Relaxed crystal structures

MnC4H2N8·6H2O (P-1), relaxed in r2SCAN+rVV10:
{"group": "P-1", "cell": {"a": 6.214, "b": 7.186, "c": 7.881, "alpha": 71.02, "beta": 74.94, "gamma": 69.89}, "sites": [["Mn", "1a", 0, 0, 0], ["C", "2i", 0.1387, 0.7059, 0.3706], ["C", "2i", 0.208, 0.1317, 0.555], ["O", "2i", 0.1432, 0.1863, 0.069], ["O", "2i", 0.3572, 0.7915, 0.9362], ["O", "2i", 0.3315, 0.4672, 0.8327], ["N", "2i", 0.0473, 0.1672, 0.7042], ["N", "2i", 0.0989, 0.6667, 0.5517], ["N", "2i", 0.1232, 0.2295, 0.3997], ["N", "2i", 0.4294, 0.0067, 0.5737], ["H", "2i", 0.1466, 0.1966, 0.1912], ["H", "2i", 0.1893, 0.304, 0.9783], ["H", "2i", 0.3049, 0.6398, 0.2959], ["H", "2i", 0.2541, 0.5312, 0.7219], ["H", "2i", 0.3211, 0.5833, 0.8764], ["H", "2i", 0.4703, 0.7364, 0.0187], ["H", "2i", 0.4307, 0.8609, 0.8162]]}

CoC6H2O4N2·4H2O (C2/c), relaxed in r2SCAN+rVV10:
{"group": "C2/c", "cell": {"a": 12.353, "b": 7.275, "c": 11.705, "beta": 111.21}, "sites": [["N", "8f", 0.0916, 0.2077, 0.8594], ["H", "8f", 0.0912, 0.0763, 0.3443], ["H", "8f", 0.1064, 0.2335, 0.1203], ["H", "8f", 0.1815, 0.299, 0.5823], ["H", "8f", 0.1846, 0.0933, 0.6274], ["H", "8f", 0.2327, 0.2155, 0.2178], ["Co", "4c", 0.25, 0.25, 0], ["C", "8f", 0.0424, 0.3668, 0.8086], ["C", "8f", 0.0492, 0.0506, 0.8031], ["C", "8f", 0.0809, 0.4708, 0.3939], ["O", "8f", 0.0166, 0.3362, 0.3796], ["O", "8f", 0.1783, 0.4913, 0.4822], ["O", "8f", 0.1819, 0.1768, 0.1328], ["O", "8f", 0.1825, 0.221, 0.6508]]}

MnC6O2N6H8 (C2/m), relaxed in r2SCAN+rVV10:
{"group": "C2/m", "cell": {"a": 12.052, "b": 7.484, "c": 6.427, "beta": 119.76}, "sites": [["Mn", "2a", 0, 0, 0], ["C", "4i", 0.2367, 0, 0.8848], ["C", "8j", 0.0835, 0.3486, 0.3563], ["O", "4i", 0.1918, 0, 0.0532], ["N", "4i", 0.377, 0, 0.5324], ["N", "8j", 0.0536, 0.2063, 0.2729], ["H", "4i", 0.1532, 0, 0.706], ["H", "4i", 0.2632, 0, 0.2182], ["H", "8j", 0.2064, 0.3801, 0.0928]]}

FeC2O4·2H2O (C2/c), relaxed in r2SCAN+rVV10:
{"group": "C2/c", "cell": {"a": 11.057, "b": 5.568, "c": 9.261, "beta": 124.3}, "sites": [["Fe", "4e", 0, 0.0603, 0.25], ["H", "8f", 0.1686, 0.1562, 0.1426], ["H", "8f", 0.2706, -0.117, 0.8501], ["C", "8f", 0.0517, 0.4382, 0.8512], ["O", "8f", 0.0891, 0.3611, 0.4263], ["O", "8f", 0.0903, 0.2372, 0.9246], ["O", "8f", 0.1835, 0.0586, 0.2397]]}

FeC2O4·2H2O (C2/c), relaxed in r2SCAN:
{"group": "C2/c", "cell": {"a": 11.841, "b": 5.585, "c": 9.514, "beta": 126.72}, "sites": [["Fe", "4e", 0, 0.0736, 0.25], ["H", "8f", 0.1595, 0.1522, 0.1436], ["H", "8f", 0.2627, -0.1103, 0.8518], ["C", "8f", 0.0515, 0.425, 0.8518], ["O", "8f", 0.0887, 0.3747, 0.4268], ["O", "8f", 0.0899, 0.225, 0.926], ["O", "8f", 0.1718, 0.0668, 0.242]]}

CoC6O2N6H8 (C2/m), relaxed in r2SCAN+rVV10:
{"group": "C2/m", "cell": {"a": 11.84, "b": 7.31, "c": 6.358, "beta": 120}, "sites": [["Co", "2a", 0, 0, 0], ["C", "4i", 0.23, 0, 0.8824], ["C", "8j", 0.0838, 0.3456, 0.3516], ["O", "4i", 0.1853, 0, 0.0535], ["N", "4i", 0.3763, 0, 0.5326], ["N", "8j", 0.0533, 0.2012, 0.2634], ["H", "4i", 0.1444, 0, 0.7016], ["H", "4i", 0.2581, 0, 0.222], ["H", "8j", 0.2119, 0.3774, 0.0946]]}

Ni(NH3)2C2O4 (C2/c), relaxed in r2SCAN+rVV10:
{"group": "C2/c", "cell": {"a": 13.009, "b": 6.727, "c": 8.612, "beta": 128.66}, "sites": [["Ni", "4e", 0, 0.2422, 0.25], ["C", "8f", 0.0588, 0.0587, 0.5893], ["O", "8f", 0.0928, 0.213, 0.5486], ["O", "8f", 0.1119, -0.007, 0.7599], ["N", "8f", 0.1401, 0.4394, 0.3082], ["H", "8f", 0.1114, 0.4437, 0.7137], ["H", "8f", 0.1935, 0.5031, 0.9481], ["H", "8f", 0.2075, 0.3623, 0.3081]]}

Ni(NH3)2C2O4 (C2/m), relaxed in r2SCAN+rVV10:
{"group": "C2/m", "cell": {"a": 10.55, "b": 5.424, "c": 4.803, "beta": 100.85}, "sites": [["Ni", "2a", 0, 0, 0], ["C", "4i", 0.9488, 0.5, 0.0962], ["O", "8j", 0.9108, 0.294, 0.1671], ["N", "4i", 0.1468, 0, 0.3467], ["H", "8j", 0.143, 0.1486, 0.4745], ["H", "4i", 0.2335, 0, 0.2831]]}

CoC6H2O4N2·4H2O (P-1), relaxed in r2SCAN+rVV10:
{"group": "P-1", "cell": {"a": 6.901, "b": 6.854, "c": 6.843, "alpha": 89.8, "beta": 62.97, "gamma": 118.91}, "sites": [["Co", "1a", 0, 0, 0], ["N", "2i", 0.2814, 0.9914, 0.0357], ["C", "2i", 0.5206, 0.1773, 0.8918], ["C", "2i", 0.2598, 0.814, 0.145], ["C", "2i", 0.5345, 0.3737, 0.7751], ["O", "2i", 0.3174, 0.3306, 0.8105], ["O", "2i", 0.7456, 0.5605, 0.6563], ["O", "2i", 0.8867, 0.1163, 0.2866], ["O", "2i", 0.573, 0.2399, 0.3358], ["H", "2i", 0.0667, 0.6647, 0.2641], ["H", "2i", 0.0278, 0.2366, 0.3039], ["H", "2i", 0.7732, 0.1752, 0.3048], ["H", "2i", 0.612, 0.3975, 0.2971], ["H", "2i", 0.3944, 0.1448, 0.4632]]}
